Relaxed structures from a DFT study of Ta(NtBu)(NEt2)3 adsorbed on bare cubic TaN(100), distorted

They can include metastable forms and reference structures, such as a clean host or a free molecule. Learned potentials proposed many of the starting structures, and made any amorphous part.

A slab (72 N and 72 Ta atoms), relaxed in rev-vdW-DF2 with the first 48 atoms held:
144
Lattice="17.6118 0 0 -4.4029 13.2088 0 0 0 29.1044" pbc="T T F"
N 0 0 5.018
Ta 2.201 0 5.018
N 4.403 0 5.018
Ta 6.605 0 5.018
N 8.806 0 5.018
Ta 11.008 0 5.018
N 13.209 0 5.018
Ta 15.41 0 5.018
Ta 0 2.202 5.018
N 2.202 2.202 5.018
Ta 4.403 2.202 5.018
N 6.605 2.201 5.018
Ta 8.806 2.201 5.018
N 11.008 2.202 5.018
Ta 13.209 2.202 5.018
N 15.41 2.201 5.018
N 0 4.403 5.018
Ta 2.202 4.403 5.018
N 4.403 4.403 5.018
Ta 6.605 4.403 5.018
N 8.806 4.403 5.018
Ta 11.008 4.403 5.018
N 13.208 4.403 5.018
Ta 15.41 4.403 5.018
N -2.201 6.605 5.018
Ta 0 6.605 5.018
N 2.202 6.605 5.018
Ta 4.403 6.605 5.018
N 6.605 6.605 5.018
Ta 8.806 6.605 5.018
N 11.008 6.605 5.018
Ta 13.209 6.605 5.018
Ta -2.201 8.806 5.018
N 0 8.806 5.018
Ta 2.201 8.806 5.018
N 4.403 8.806 5.018
Ta 6.605 8.806 5.018
N 8.806 8.806 5.018
Ta 11.008 8.806 5.018
N 13.209 8.806 5.018
N -2.201 11.008 5.018
Ta 0 11.008 5.018
N 2.202 11.008 5.018
Ta 4.403 11.008 5.018
N 6.605 11.008 5.018
Ta 8.806 11.008 5.018
N 11.007 11.008 5.018
Ta 13.208 11.008 5.018
Ta 4.276 0.11 7.163
Ta 13.082 0.109 7.163
Ta 6.732 2.091 7.165
Ta 15.538 2.092 7.164
N 0.124 2.332 7.155
N 4.548 2.306 7.159
N 8.93 2.333 7.156
N 13.354 2.306 7.159
N 2.056 4.3 7.157
N 6.479 4.273 7.16
N 10.862 4.301 7.156
N 15.285 4.274 7.16
Ta -0.127 4.512 7.163
Ta 8.678 4.513 7.164
Ta 2.329 6.495 7.165
Ta 11.135 6.495 7.165
N 0.145 6.709 7.159
N 4.526 6.736 7.156
N 8.951 6.709 7.159
N 13.333 6.735 7.156
N -2.346 8.703 7.156
N 2.077 8.676 7.16
N 6.46 8.703 7.156
N 10.882 8.676 7.16
Ta 4.276 8.916 7.163
Ta 13.082 8.916 7.163
Ta -2.073 10.897 7.165
Ta 6.732 10.899 7.164
N 0.124 11.138 7.156
N 4.547 11.113 7.16
N 8.93 11.138 7.156
N 13.354 11.112 7.159
N -2.326 13.079 7.159
N 2.057 13.105 7.156
N 6.479 13.08 7.16
N 10.862 13.106 7.156
Ta 8.717 0.08 7.254
Ta 17.523 0.08 7.254
Ta 2.289 2.124 7.255
Ta 11.094 2.125 7.255
Ta 4.315 4.483 7.254
Ta 13.12 4.483 7.253
Ta -2.114 6.527 7.256
Ta 6.691 6.527 7.255
Ta -0.089 8.886 7.253
Ta 8.717 8.886 7.254
Ta 2.288 10.93 7.256
Ta 11.095 10.93 7.255
Ta 2.172 0.098 9.269
Ta 10.977 0.098 9.27
Ta 0.035 2.122 9.264
Ta 8.843 2.123 9.264
Ta 4.305 2.231 9.268
Ta 13.109 2.229 9.268
Ta 2.286 4.367 9.264
Ta 11.09 4.366 9.264
Ta 6.574 4.5 9.269
Ta 15.381 4.501 9.27
Ta 4.439 6.524 9.265
Ta 13.245 6.525 9.265
Ta -0.099 6.632 9.268
Ta 8.707 6.633 9.268
Ta -2.119 8.77 9.264
Ta 6.687 8.771 9.264
Ta 2.172 8.904 9.269
Ta 10.977 8.903 9.269
Ta 0.037 10.928 9.265
Ta 8.842 10.928 9.265
Ta 4.303 11.036 9.268
Ta 13.11 11.036 9.268
Ta 2.283 13.173 9.264
Ta 11.09 13.173 9.264
N 4.395 0.011 9.428
N 13.201 0.01 9.427
N 6.611 2.193 9.415
N 15.416 2.192 9.415
N -0.007 4.413 9.427
N 8.798 4.414 9.428
N 2.208 6.596 9.415
N 11.014 6.595 9.414
N 4.395 8.816 9.426
N 13.201 8.816 9.427
N -2.195 10.998 9.414
N 6.611 10.999 9.415
N 2.17 2.233 9.707
N 10.976 2.233 9.711
N 4.431 4.376 9.682
N 13.237 4.375 9.679
N 6.572 6.636 9.708
N 15.379 6.636 9.709
N 0.027 8.779 9.678
N 8.833 8.778 9.68
N 2.17 11.039 9.71
N 10.975 11.039 9.708
N -4.375 13.181 9.68
N 4.43 13.182 9.68

A slab (72 N and 72 Ta atoms), relaxed in vdW-DF2 with the first 48 atoms held:
144
Lattice="18.061 0 0 -4.5152 13.5458 0 0 0 29.8468" pbc="T T F"
N 0 0 5.146
Ta 2.257 0 5.146
N 4.515 0 5.146
Ta 6.773 0 5.146
N 9.03 0 5.146
Ta 11.288 0 5.146
N 13.546 0 5.146
Ta 15.803 0 5.146
Ta 0 2.258 5.146
N 2.258 2.258 5.146
Ta 4.515 2.258 5.146
N 6.773 2.257 5.146
Ta 9.03 2.257 5.146
N 11.288 2.258 5.146
Ta 13.546 2.258 5.146
N 15.803 2.257 5.146
N 0 4.515 5.146
Ta 2.258 4.515 5.146
N 4.515 4.515 5.146
Ta 6.773 4.515 5.146
N 9.03 4.515 5.146
Ta 11.288 4.515 5.146
N 13.545 4.515 5.146
Ta 15.803 4.515 5.146
N -2.257 6.773 5.146
Ta 0 6.773 5.146
N 2.258 6.773 5.146
Ta 4.515 6.773 5.146
N 6.773 6.773 5.146
Ta 9.03 6.773 5.146
N 11.288 6.773 5.146
Ta 13.546 6.773 5.146
Ta -2.257 9.03 5.146
N 0 9.03 5.146
Ta 2.257 9.03 5.146
N 4.515 9.03 5.146
Ta 6.773 9.03 5.146
N 9.03 9.03 5.146
Ta 11.288 9.03 5.146
N 13.546 9.03 5.146
N -2.257 11.288 5.146
Ta 0 11.288 5.146
N 2.258 11.288 5.146
Ta 4.515 11.288 5.146
N 6.773 11.288 5.146
Ta 9.03 11.288 5.146
N 11.288 11.288 5.146
Ta 13.545 11.288 5.146
Ta 6.893 2.155 7.314
N 0.087 2.397 7.34
N 13.712 2.358 7.322
N 2.091 4.416 7.321
N 15.715 4.377 7.339
Ta 8.911 4.62 7.314
N 0.211 6.847 7.327
N 4.617 6.921 7.333
Ta 11.449 6.869 7.343
N 2.178 8.857 7.328
N 6.589 8.928 7.314
Ta 13.408 8.967 7.337
Ta -2.119 11.351 7.337
N 4.7 11.391 7.315
N 9.112 11.462 7.328
N 6.672 13.398 7.333
Ta -0.16 13.452 7.343
N 11.077 13.474 7.328
Ta 17.891 0.107 7.4
Ta 13.363 0.184 7.374
Ta 15.962 2.094 7.374
Ta 11.409 2.176 7.404
N 4.609 2.253 7.357
N 9.158 2.415 7.389
N 6.646 4.359 7.39
N 11.195 4.521 7.357
Ta 4.395 4.597 7.404
Ta -0.159 4.679 7.374
Ta 2.441 6.59 7.374
Ta -2.087 6.666 7.402
N 13.749 6.796 7.37
N 9.188 6.889 7.373
N -2.354 9.01 7.355
N 11.121 9.037 7.388
Ta 4.358 9.199 7.378
Ta 8.887 9.156 7.417
Ta 6.932 11.12 7.378
Ta 2.402 11.163 7.416
N 0.167 11.285 7.388
N 13.644 11.308 7.354
N 2.101 13.431 7.372
N -2.46 13.521 7.369
Ta 8.98 0.057 7.477
Ta 2.288 2.217 7.522
Ta 13.514 4.556 7.523
Ta 6.824 6.716 7.477
Ta -0.021 9.046 7.514
Ta 11.31 11.274 7.514
Ta 11.096 0.034 9.539
Ta 4.32 2.231 9.544
Ta 13.506 2.459 9.548
Ta 2.299 4.316 9.546
Ta 11.485 4.543 9.545
Ta 4.708 6.739 9.539
Ta 8.826 6.784 9.55
Ta 6.792 8.841 9.536
Ta -2.039 9.036 9.542
Ta 2.103 9.049 9.549
Ta 9.185 11.271 9.548
Ta 13.329 11.283 9.541
Ta 4.496 11.478 9.536
Ta 2.462 13.535 9.549
N 4.499 -0.001 9.611
N 13.524 0.029 9.586
Ta 2.258 0.189 9.57
Ta 9.025 2.048 9.56
Ta 0.195 2.236 9.56
N 6.804 2.211 9.595
N 15.801 2.262 9.586
N 0.003 4.511 9.588
Ta 15.611 4.537 9.557
N 9.001 4.562 9.595
Ta 6.78 4.726 9.561
Ta 13.547 6.585 9.571
N 2.282 6.744 9.588
N 11.305 6.774 9.61
Ta -0.011 6.958 9.553
N 4.508 9.019 9.599
N 13.524 9.055 9.6
Ta 11.271 9.244 9.579
Ta 0.018 11.076 9.579
N -2.234 11.264 9.601
N 6.782 11.3 9.599
Ta 11.301 13.36 9.553
N 11.254 2.31 9.785
N 4.551 4.464 9.786
N -2.265 6.803 9.783
N 9.045 9.015 9.81
N 2.245 11.303 9.81
N 13.553 13.517 9.782
N 2.254 2.257 10.298
N 13.551 4.517 10.298
N 6.766 6.786 10.292
N 0.031 9.007 10.293
N 11.259 11.312 10.293
N 4.522 13.534 10.291
